Relaxed surfaces of K2NiAs2 (Cmcm)

Miller indices refer to the conventional cell with roughly a = 6.5 Å, b = 13.9 Å, c = 5.8 Å. A slab's termination, or an adsorbate's site, needn't be the most stable one. Unless it was free, the lattice is the bulk crystal's, which may come from another functional.

A (350) slab (24 As, 24 K and 12 Ni atoms), relaxed in r2SCAN with the first 30 atoms held:
60
Lattice="5.7226 0 0 0 26.6479 0 0 0 29.3854" pbc="T T F"
K 4.292 5.161 12.777
As 4.292 8.542 12.775
K 1.431 10.457 12.803
As 1.431 13.845 12.796
Ni 0 15.702 12.87
Ni 2.861 15.702 12.87
As 4.292 17.559 12.944
K 4.292 20.947 12.937
As 1.431 22.862 12.966
K 1.431 26.243 12.964
As 4.292 1.024 14.503
K 1.431 2.938 14.531
As 1.431 6.326 14.524
K 4.292 24.291 14.505
Ni 0 8.183 14.598
Ni 2.861 8.183 14.598
As 4.292 10.04 14.672
K 4.292 13.428 14.665
As 1.431 15.343 14.694
K 1.431 18.724 14.692
K 4.292 16.772 16.232
As 4.292 20.153 16.231
Ni 0 0.665 16.326
Ni 2.861 0.665 16.326
K 1.431 22.068 16.259
As 1.431 25.455 16.252
As 4.292 2.522 16.4
K 4.292 5.909 16.393
As 1.431 7.824 16.422
K 1.431 11.205 16.42
K 1.431 22.211 7.952
As 4.292 23.423 9.246
K 1.431 25.536 9.429
K 1.431 14.901 9.598
K 4.292 20.007 9.668
As 4.292 16.065 11.001
As 1.431 21.264 11.099
Ni 0.016 23.153 11.113
Ni 2.845 23.153 11.113
As 4.292 24.978 11.12
K 1.431 17.968 11.222
K 1.431 7.402 11.338
K 4.292 12.667 11.357
As 4.292 12.667 17.752
As 1.431 17.844 17.928
Ni 0.005 19.712 18.016
Ni 2.857 19.712 18.016
As 1.431 0.392 18.105
K 4.292 9.281 18.169
As 4.292 21.522 18.247
K 1.431 14.671 18.393
K 4.292 25.207 18.509
Ni 2.873 12.117 19.526
Ni 5.711 12.117 19.526
As 1.431 10.285 19.805
As 4.292 13.944 19.842
As 1.431 19.413 19.798
K 4.292 17.703 20.226
As 1.431 12.189 21.335
K 4.292 10.923 22.114
